Relaxed structures: K5AgS3

Biaxial strain was applied to K5AgS3 in the (0001) plane. Positive strain is tensile. Indices refer to the conventional cell of the ordered crystal (P-62m). The atoms and the rest of the lattice relaxed, so that the only stress is the imposed one.

K5AgS3 (P-62m), relaxed in LDA (SIESTA):
{"group": "P-62m", "cell": {"a": 8.306, "c": 4.464}, "sites": [["Ag", "1a", 0, 0, 0], ["K", "2c", "1/3", "2/3", 0], ["K", "3g", 0, 0.7235, 0.5], ["S", "3f", 0, 0.2966, 0]]}

K5AgS3 (P-62m), -3% biaxial strain in the (0001) plane, relaxed in PBEsol (VASP):
{"group": "P-62m", "cell": {"a": 8.208, "c": 4.653}, "sites": [["Ag", "1a", 0, 0, 0], ["K", "2c", "1/3", "2/3", 0], ["K", "3g", 0, 0.722, 0.5], ["S", "3f", 0, 0.2972, 0]]}

K5AgS3 (P-62m), -3% biaxial strain in the (0001) plane, relaxed in LDA (SIESTA):
{"group": "P-62m", "cell": {"a": 8.056, "c": 4.472}, "sites": [["Ag", "1a", 0, 0, 0], ["K", "2c", "1/3", "2/3", 0], ["K", "3g", 0, 0.7141, 0.5], ["S", "3f", 0, 0.3008, 0]]}

K5AgS3 (P-62m), -1.5% biaxial strain in the (0001) plane, relaxed in PBEsol (VASP):
{"group": "P-62m", "cell": {"a": 8.335, "c": 4.65}, "sites": [["Ag", "1a", 0, 0, 0], ["K", "2c", "1/3", "2/3", 0], ["K", "3g", 0, 0.7265, 0.5], ["S", "3f", 0, 0.295, 0]]}

K5AgS3 (P-62m), -1.5% biaxial strain in the (0001) plane, relaxed in LDA (SIESTA):
{"group": "P-62m", "cell": {"a": 8.181, "c": 4.467}, "sites": [["Ag", "1a", 0, 0, 0], ["K", "2c", "1/3", "2/3", 0], ["K", "3g", 0, 0.7188, 0.5], ["S", "3f", 0, 0.2988, 0]]}

K5AgS3 (P-62m), +1.5% biaxial strain in the (0001) plane, relaxed in PBEsol (VASP):
{"group": "P-62m", "cell": {"a": 8.589, "c": 4.649}, "sites": [["Ag", "1a", 0, 0, 0], ["K", "2c", "1/3", "2/3", 0], ["K", "3g", 0, 0.7356, 0.5], ["S", "3f", 0, 0.2902, 0]]}

K5AgS3 (P-62m), +1.5% biaxial strain in the (0001) plane, relaxed in LDA (SIESTA):
{"group": "P-62m", "cell": {"a": 8.43, "c": 4.461}, "sites": [["Ag", "1a", 0, 0, 0], ["K", "2c", "1/3", "2/3", 0], ["K", "3g", 0, 0.7283, 0.5], ["S", "3f", 0, 0.2943, 0]]}

K5AgS3 (P-62m), +3% biaxial strain in the (0001) plane, relaxed in PBEsol (VASP):
{"group": "P-62m", "cell": {"a": 8.716, "c": 4.65}, "sites": [["Ag", "1a", 0, 0, 0], ["K", "2c", "1/3", "2/3", 0], ["K", "3g", 0, 0.74, 0.5], ["S", "3f", 0, 0.2875, 0]]}

K5AgS3 (P-62m), +3% biaxial strain in the (0001) plane, relaxed in LDA (SIESTA):
{"group": "P-62m", "cell": {"a": 8.555, "c": 4.46}, "sites": [["Ag", "1a", 0, 0, 0], ["K", "2c", "1/3", "2/3", 0], ["K", "3g", 0, 0.7331, 0.5], ["S", "3f", 0, 0.2917, 0]]}

K5AgS3 (P-62m), +3% biaxial strain in the (0001) plane, other dimensions held, relaxed in PBEsol (VASP):
{"group": "P-62m", "cell": {"a": 8.716, "c": 4.649}, "sites": [["Ag", "1a", 0, 0, 0], ["K", "2c", "1/3", "2/3", 0], ["K", "3g", 0, 0.74, 0.5], ["S", "3f", 0, 0.2875, 0]]}

K5AgS3 (P-62m), +3% biaxial strain in the (0001) plane, other dimensions held, relaxed in LDA (SIESTA):
{"group": "P-62m", "cell": {"a": 8.555, "c": 4.464}, "sites": [["Ag", "1a", 0, 0, 0], ["K", "2c", "1/3", "2/3", 0], ["K", "3g", 0, 0.7332, 0.5], ["S", "3f", 0, 0.2917, 0]]}
